Relaxed structures: I41/a SrAu2O4(110) on P-4m2 Ga2AsP(100) [zincblende (110)]

2 cells of SrAu2O4(110) on 4 of Ga2AsP(100), with [1-1-1] along [011]; the film is strained by +1.3% and −3.6% in the plane and +1.3% along its normal. The learned potential PET-MAD placed the film on the substrate, for up to three pairs of terminations. DFT then relaxed up to 6 Å on each side of the interface, with the rest of the substrate held and the rest of the film rigid, and the same atoms of each slab alone.

The interface (24 As, 36 Au, 48 Ga, 72 O, 24 P and 18 Sr atoms), relaxed in r2SCAN+rVV10:
222
Lattice="3.9122 5.5611 0 -11.7367 5.5611 0 0 0 56" pbc="T T F"
As 0 0.17 6.687
As -7.824 5.731 6.687
As -3.912 5.731 6.687
As 0 5.731 6.687
Ga -5.869 4.547 7.423
Ga -1.957 4.547 7.423
Ga 1.956 4.547 7.423
Ga -5.869 10.108 7.423
Ga 0.007 1.435 8.809
Ga -7.818 6.996 8.809
Ga -3.906 6.996 8.809
Ga 0.007 6.996 8.809
P -5.863 2.784 8.956
P -1.951 2.784 8.956
P -9.775 8.345 8.956
P -5.863 8.345 8.956
As 0.004 0.038 10.849
As -7.821 5.599 10.849
As -3.908 5.599 10.849
As 0.004 5.599 10.849
Ga -5.864 4.15 10.906
Ga -1.952 4.15 10.906
Ga 1.96 4.15 10.906
Ga -5.864 9.711 10.906
Ga 0 1.439 12.834
P -5.868 2.781 12.834
P -1.956 2.781 12.834
P 1.956 2.781 12.834
Ga -7.825 7 12.834
Ga -3.912 7 12.834
Ga 0 7 12.834
P -5.868 8.342 12.834
As 0 0 14.79
Ga -5.868 4.122 14.79
Ga -1.956 4.122 14.79
Ga 1.956 4.122 14.79
As -7.825 5.561 14.79
As -3.912 5.561 14.79
As 0 5.561 14.79
Ga -5.868 9.683 14.79
Ga 0 1.439 16.746
P -5.868 2.781 16.746
P -1.956 2.781 16.746
P 1.956 2.781 16.746
Ga -7.825 7 16.746
Ga -3.912 7 16.746
Ga 0 7 16.746
P -5.868 8.342 16.746
As 0 0 18.702
Ga -5.868 4.122 18.702
Ga -1.956 4.122 18.702
Ga 1.956 4.122 18.702
As -7.825 5.561 18.702
As -3.912 5.561 18.702
As 0 5.561 18.702
Ga -5.868 9.683 18.702
Ga 0 1.439 20.658
P -5.868 2.781 20.658
P -1.956 2.781 20.658
P 1.956 2.781 20.658
Ga -7.825 7 20.658
Ga -3.912 7 20.658
Ga 0 7 20.658
P -5.868 8.342 20.658
As 0 0 22.615
Ga -5.868 4.122 22.615
Ga -1.956 4.122 22.615
Ga 1.956 4.122 22.615
As -7.825 5.561 22.615
As -3.912 5.561 22.615
As 0 5.561 22.615
Ga -5.868 9.683 22.615
P -1.931 2.71 24.516
Ga -0.024 7.017 24.545
P -9.74 8.333 24.543
P -1.998 8.302 24.508
Ga -3.976 7 24.593
P -5.883 8.391 24.576
Ga 0.051 1.387 24.661
Ga -7.792 6.946 24.657
Ga -2.034 4.027 26.434
Ga -6.081 4.111 26.409
Ga 2.063 4.194 26.416
As -4.007 5.401 26.447
As -0.052 5.488 26.459
Ga -5.724 9.846 26.469
As 0.066 0.115 26.788
As -7.769 5.788 26.778
P -2.134 8.164 28.231
Ga 0.013 7.098 28.251
P -5.356 8.41 28.366
P -2.178 3.037 28.531
P 1.583 3.268 28.501
Ga -3.83 6.51 28.576
Ga -0.279 1.784 28.846
O -8.955 7.902 29.169
Ga -7.287 8.588 29.448
Au 1.378 5.154 29.78
Au -3.59 9.113 29.834
O -3.844 5.828 30.238
O 0.021 1.274 30.527
O -6.088 4.347 30.904
Sr -9.58 6.062 31.005
O -7.423 9.525 31.041
Sr -3.923 3.45 31.063
O -1.489 6.859 31.142
O 1.073 6.58 31.314
O -4.773 9.429 31.566
Au -3.29 6.809 31.913
Au 2.475 4.058 31.961
Au -0.433 5.422 31.984
Au -6.225 8.13 31.986
O -1.918 4.164 32.505
O -7.768 6.952 32.474
O 0.706 4.002 32.837
O -5.096 6.762 32.813
Sr -0.867 1.855 32.888
Sr -6.741 4.667 33.166
O -10.236 6.447 33.421
O -4.391 3.688 33.493
O -2.752 7.694 33.645
O 3.145 4.953 33.771
Au -2.797 4.644 34.232
Au -8.674 7.446 34.208
Au -0.85 7.42 34.221
Au -6.707 10.207 34.241
O -2.853 1.575 34.752
O -8.725 4.33 34.776
O -1.234 5.624 35.019
O -7.096 8.4 35.009
Sr 1.105 4.634 35.317
Sr -4.726 7.396 35.314
O -0.485 2.576 35.587
O -6.354 5.356 35.587
O -3.706 5.135 35.932
O -9.575 7.915 35.932
Au 0.634 1.145 36.427
Au -2.302 2.536 36.425
Au -5.234 3.926 36.427
Au -8.17 5.317 36.425
O 3.019 5.501 36.921
O -2.85 8.281 36.921
O -4.115 2.498 37.269
O -9.983 5.279 37.269
Sr -1.814 6.017 37.542
Sr -7.682 8.798 37.542
O 0.541 5.026 37.832
O -5.328 7.807 37.832
O -1.757 3.522 38.093
O -7.625 6.302 38.093
Au 0.143 3.231 38.64
Au -5.725 6.011 38.64
Au 2.101 6.012 38.639
Au -3.768 8.792 38.639
O 2.045 2.94 39.183
O -3.823 5.721 39.183
O -0.253 1.435 39.449
O -6.121 4.216 39.449
Sr -3.764 3.228 39.736
Sr -9.632 6.008 39.736
O -1.463 6.747 40.013
O -7.332 9.527 40.013
O 1.184 6.525 40.357
O -4.684 9.306 40.357
Au 2.588 3.927 40.851
Au -0.344 5.316 40.852
Au -3.28 6.707 40.851
Au -6.212 8.097 40.852
O -1.872 4.11 41.346
O -7.74 6.891 41.346
O 0.775 3.888 41.694
O -5.093 6.669 41.694
Sr -0.836 1.846 41.968
Sr -6.704 4.627 41.968
O -4.35 3.636 42.257
O -10.218 6.416 42.257
O 3.134 4.912 42.519
O -2.735 7.692 42.519
Au -2.79 4.621 43.064
Au -8.658 7.402 43.064
Au -0.835 7.402 43.066
Au -6.703 10.182 43.066
O -2.845 1.55 43.608
O -8.713 4.331 43.608
O -1.231 5.606 43.874
O -7.099 8.387 43.874
Sr 1.139 4.597 44.169
Sr -4.729 7.378 44.169
O -0.501 2.534 44.466
O -6.369 5.314 44.466
O -3.727 5.1 44.787
O -9.595 7.88 44.787
Au 0.612 1.11 45.327
Au -2.304 2.502 45.306
Au -5.257 3.89 45.327
Au -8.173 5.282 45.306
O 3.004 5.465 45.873
O -2.865 8.246 45.873
O -4.11 2.466 46.155
O -9.978 5.246 46.155
Sr -1.789 5.959 46.238
Sr -7.657 8.739 46.238
O 0.522 4.895 46.678
O -5.347 7.676 46.678
O -1.746 3.463 46.996
O -7.615 6.244 46.996
Au 0.126 3.144 47.576
Au -5.742 5.924 47.576
Au 1.969 5.946 47.56
Au -3.899 8.726 47.56
O -3.707 5.646 47.895
O -9.576 8.426 47.895
O -0.33 1.353 48.359
O -6.198 4.133 48.359
Sr -3.82 3.236 48.57
Sr -9.689 6.016 48.57
O 0.767 6.488 49.094
O -5.102 9.268 49.094
Au -1.16 5.917 49.184
Au -7.029 8.697 49.184
O -3.166 5.549 49.292
O -9.034 8.33 49.292

The strained slab of I41/a SrAu2O4(110) alone (36 Au, 72 O and 18 Sr atoms), relaxed in r2SCAN+rVV10:
126
Lattice="3.9122 5.5611 0 -11.7367 5.5611 0 0 0 33.6" pbc="T T F"
O -4.905 4.867 7.093
Au 2.494 5.553 7.342
O -4.33 6.159 7.266
O 1.944 3.534 7.571
Au -6.842 4.428 7.597
O -0.381 1.593 7.701
Sr -9.771 6.436 8.148
Sr -3.78 3.044 8.194
O -1.535 6.646 8.202
O -8.606 4.143 8.6
O 1.11 6.425 8.571
O -7.353 9.849 8.588
Au -3.383 6.721 9.002
Au -0.417 5.242 9.092
Au -6.171 8.323 9.096
Au 2.566 3.978 9.415
O -1.958 4.099 9.642
O -7.702 7.08 9.641
O -5.143 6.808 9.897
O 0.696 3.9 10.113
Sr -0.847 1.855 10.288
Sr -6.769 4.753 10.449
O -4.404 3.66 10.568
O -10.195 6.456 10.637
O -2.734 7.674 10.705
O 3.131 4.94 11.102
Au -2.828 4.636 11.374
Au -0.867 7.404 11.351
Au -8.619 7.453 11.413
Au -6.678 10.213 11.475
O -2.873 1.571 11.948
O -8.689 4.319 11.969
O -1.267 5.621 12.169
O -7.054 8.401 12.241
Sr -4.701 7.394 12.45
Sr 1.094 4.629 12.546
O -0.472 2.563 12.784
O -6.34 5.344 12.784
O -3.693 5.122 13.129
O -9.561 7.903 13.129
Au 0.648 1.133 13.624
Au -2.288 2.524 13.622
Au -5.221 3.913 13.624
Au -8.157 5.304 13.622
O 3.032 5.488 14.118
O -2.836 8.269 14.118
O -4.101 2.486 14.466
O -9.97 5.266 14.466
Sr -1.8 6.005 14.739
Sr -7.669 8.785 14.739
O 0.554 5.014 15.029
O -5.314 7.794 15.029
O -1.743 3.509 15.29
O -7.612 6.29 15.29
Au 0.157 3.218 15.837
Au -5.712 5.999 15.837
Au 2.114 5.999 15.836
Au -3.754 8.78 15.836
O 2.059 2.928 16.38
O -3.81 5.708 16.38
O -0.239 1.423 16.646
O -6.108 4.204 16.646
Sr -3.75 3.215 16.933
Sr -9.619 5.996 16.933
O -1.45 6.734 17.21
O -7.318 9.515 17.21
O 1.198 6.512 17.554
O -4.671 9.293 17.554
Au 2.602 3.914 18.048
Au -0.33 5.304 18.049
Au -3.266 6.695 18.048
Au -6.199 8.084 18.049
O -1.858 4.098 18.544
O -7.726 6.878 18.544
O 0.789 3.876 18.891
O -5.079 6.656 18.891
Sr -0.822 1.834 19.165
Sr -6.691 4.614 19.165
O -4.336 3.623 19.454
O -10.204 6.404 19.454
O 3.147 4.899 19.716
O -2.721 7.68 19.716
Au -2.776 4.609 20.262
Au -8.645 7.389 20.262
Au -0.821 7.389 20.263
Au -6.69 10.169 20.263
O -2.832 1.538 20.805
O -8.7 4.318 20.805
O -1.217 5.594 21.072
O -7.086 8.374 21.072
Sr 1.153 4.585 21.367
Sr -4.715 7.365 21.367
O -0.488 2.521 21.663
O -6.356 5.302 21.663
O -3.713 5.087 21.984
O -9.581 7.868 21.984
Au 0.625 1.097 22.524
Au -2.291 2.489 22.503
Au -5.243 3.878 22.524
Au -8.159 5.27 22.503
O 3.017 5.453 23.07
O -2.851 8.233 23.07
O -4.096 2.453 23.352
O -9.964 5.234 23.352
Sr -1.775 5.947 23.435
Sr -7.644 8.727 23.435
O 0.535 4.883 23.875
O -5.333 7.663 23.875
O -1.733 3.451 24.193
O -7.601 6.231 24.193
Au 0.14 3.131 24.773
Au -5.728 5.912 24.773
Au 1.983 5.933 24.758
Au -3.886 8.714 24.758
O -3.694 5.633 25.092
O -9.562 8.414 25.092
O -0.316 1.34 25.556
O -6.185 4.121 25.556
Sr -3.807 3.223 25.767
Sr -9.675 6.004 25.767
O 0.78 6.476 26.291
O -5.088 9.256 26.291
Au -1.147 5.904 26.381
Au -7.015 8.685 26.381
O -3.152 5.537 26.489
O -9.021 8.317 26.489

The interface (24 As, 36 Au, 48 Ga, 72 O, 24 P and 18 Sr atoms), relaxed in r2SCAN+rVV10:
222
Lattice="3.9122 5.5611 0 -11.7367 5.5611 0 0 0 56" pbc="T T F"
P -5.868 2.947 6.688
P -1.956 2.947 6.688
P 1.956 2.947 6.688
P -5.868 8.508 6.688
Ga -0.001 1.808 7.229
Ga -7.826 7.369 7.229
Ga -3.914 7.369 7.229
Ga -0.001 7.369 7.229
Ga -5.863 4.116 8.756
Ga -1.951 4.116 8.756
Ga 1.962 4.116 8.756
As -7.82 5.553 8.8
As -3.907 5.553 8.8
As 0.005 5.553 8.8
Ga -5.863 9.678 8.756
As -7.82 11.114 8.8
Ga 0.002 1.444 10.77
P -5.867 2.796 10.757
P -1.955 2.796 10.757
P 1.958 2.796 10.757
Ga -7.823 7.005 10.77
Ga -3.91 7.005 10.77
Ga 0.002 7.005 10.77
P -5.867 8.357 10.757
As 0 0 12.717
Ga -5.868 4.122 12.717
Ga -1.956 4.122 12.717
Ga 1.956 4.122 12.717
As -7.825 5.561 12.717
As -3.912 5.561 12.717
As 0 5.561 12.717
Ga -5.868 9.683 12.717
Ga 0 1.439 14.674
P -5.868 2.781 14.674
P -1.956 2.781 14.674
P 1.956 2.781 14.674
Ga -7.825 7 14.674
Ga -3.912 7 14.674
Ga 0 7 14.674
P -5.868 8.342 14.674
As 0 0 16.63
Ga -5.868 4.122 16.63
Ga -1.956 4.122 16.63
Ga 1.956 4.122 16.63
As -7.825 5.561 16.63
As -3.912 5.561 16.63
As 0 5.561 16.63
Ga -5.868 9.683 16.63
Ga 0 1.439 18.586
P -5.868 2.781 18.586
P -1.956 2.781 18.586
P 1.956 2.781 18.586
Ga -7.825 7 18.586
Ga -3.912 7 18.586
Ga 0 7 18.586
P -5.868 8.342 18.586
As 0 0 20.542
Ga -5.868 4.122 20.542
Ga -1.956 4.122 20.542
Ga 1.956 4.122 20.542
As -7.825 5.561 20.542
As -3.912 5.561 20.542
As 0 5.561 20.542
Ga -5.868 9.683 20.542
Ga 0 1.439 22.498
P -5.868 2.781 22.498
P -1.956 2.781 22.498
P 1.956 2.781 22.498
Ga -7.825 7 22.498
Ga -3.912 7 22.498
Ga 0 7 22.498
P -5.868 8.342 22.498
Ga -5.837 4.147 24.436
Ga 1.935 4.119 24.406
As -7.842 11.094 24.41
Ga -2 4.133 24.456
As -7.804 5.564 24.502
As -3.913 5.627 24.504
As -0.024 5.554 24.454
Ga -5.864 9.688 24.464
P -9.787 8.184 26.282
Ga -0.101 1.399 26.355
P -5.858 2.84 26.406
P -1.997 2.821 26.424
Ga -0.011 7.033 26.395
Ga -7.697 7.035 26.458
Ga -3.887 7.01 26.549
P -5.818 8.436 26.471
Ga 1.816 4.328 27.774
Ga -5.706 4.328 28.247
As -0.154 5.506 28.303
As 3.723 5.587 28.35
Ga -2.185 4.131 28.466
Ga -6.037 9.695 28.506
As -8.123 5.807 28.631
As -3.945 5.827 28.669
Au -0.992 1.889 29.58
Au -7.449 3.757 29.778
O 0.118 6.34 29.77
O -5.795 8.749 30.007
O -7.983 6.771 30.118
O -1.742 3.766 30.302
Sr -1.88 6.456 31.121
Sr -7.909 9.281 31.136
O -4.322 2.951 31.245
O -10.268 5.684 31.236
O -3.006 8.596 31.646
O 2.797 5.882 31.777
Au -8.424 5.772 31.899
Au -2.506 2.961 32.013
Au -5.437 4.376 32.04
Au 0.401 1.56 32.093
O 1.961 2.804 32.514
O -3.912 5.605 32.507
O -6.583 5.882 32.719
O -0.691 3.052 32.86
Sr -4.935 7.85 33.103
Sr 0.994 5.079 33.174
O -1.386 6.07 33.492
O -7.248 8.843 33.471
O -8.884 4.835 33.606
O -3.049 2.051 33.706
Au -2.99 5.104 34.236
Au -8.846 7.881 34.232
Au -6.868 10.668 34.231
Au -1.03 7.9 34.253
O 2.976 5.403 34.801
O -2.936 8.193 34.779
O -4.56 4.143 35.035
O -10.398 6.901 35.037
Sr -1.025 2.346 35.318
Sr -6.908 5.14 35.288
O 0.581 4.393 35.601
O -5.287 7.173 35.601
O -2.066 4.614 35.946
O -7.934 7.395 35.946
Au 2.398 4.432 36.439
Au -0.538 5.823 36.44
Au -3.471 7.213 36.439
Au -6.407 8.604 36.44
O -2.923 1.468 36.935
O -8.791 4.248 36.935
O -1.658 7.251 37.282
O -7.526 10.032 37.282
Sr -3.959 3.732 37.556
Sr -9.827 6.513 37.556
O -0.445 1.942 37.845
O -6.313 4.723 37.845
O 1.853 3.447 38.107
O -4.016 6.227 38.107
Au -2.005 0.957 38.653
Au -7.873 3.737 38.653
Au -0.047 3.738 38.654
Au -5.916 6.518 38.654
O -1.949 4.028 39.197
O -7.818 6.809 39.197
O 0.349 5.533 39.463
O -5.52 8.313 39.463
Sr -2.009 6.521 39.75
Sr -7.877 9.302 39.75
O -4.309 3.002 40.026
O -10.178 5.783 40.026
O 2.824 6.005 40.371
O -3.044 8.785 40.371
Au 0.44 1.652 40.866
Au -2.493 3.042 40.864
Au -5.429 4.433 40.866
Au -8.361 5.822 40.864
O 1.967 2.858 41.36
O -3.901 5.639 41.36
O -0.679 3.08 41.708
O -6.548 5.861 41.708
Sr 0.932 5.122 41.981
Sr -4.937 7.903 41.981
O -1.423 6.113 42.271
O -7.291 8.894 42.271
O -3.038 2.057 42.532
O -8.906 4.837 42.532
Au -4.938 2.347 43.08
Au -10.806 5.128 43.08
Au -2.983 5.128 43.078
Au -8.851 7.908 43.078
O 2.941 5.418 43.622
O -2.927 8.199 43.622
O -4.542 4.143 43.888
O -10.41 6.923 43.888
Sr -1.044 2.372 44.183
Sr -6.912 5.152 44.183
O 0.597 4.435 44.48
O -5.271 7.215 44.48
O -2.046 4.649 44.801
O -7.914 7.43 44.801
Au 2.4 4.467 45.319
Au -0.516 5.859 45.341
Au -3.468 7.247 45.319
Au -6.384 8.639 45.341
O -2.908 1.503 45.887
O -8.776 4.284 45.887
O -1.663 7.283 46.169
O -7.531 10.064 46.169
Sr -3.984 3.79 46.251
Sr -9.852 6.571 46.251
O -0.426 2.073 46.692
O -6.294 4.854 46.692
O 1.842 3.505 47.009
O -4.026 6.286 47.009
Au -1.873 1.023 47.574
Au -7.742 3.803 47.574
Au -0.031 3.825 47.59
Au -5.899 6.605 47.59
O -2.065 4.103 47.908
O -7.934 6.884 47.908
O 0.426 5.615 48.373
O -5.443 8.396 48.373
Sr -1.952 6.513 48.584
Sr -7.821 9.294 48.584
O -0.671 0.48 49.108
O -6.539 3.261 49.108
Au -4.612 3.832 49.197
Au -10.48 6.613 49.197
O -2.607 4.2 49.306
O -8.475 6.98 49.306
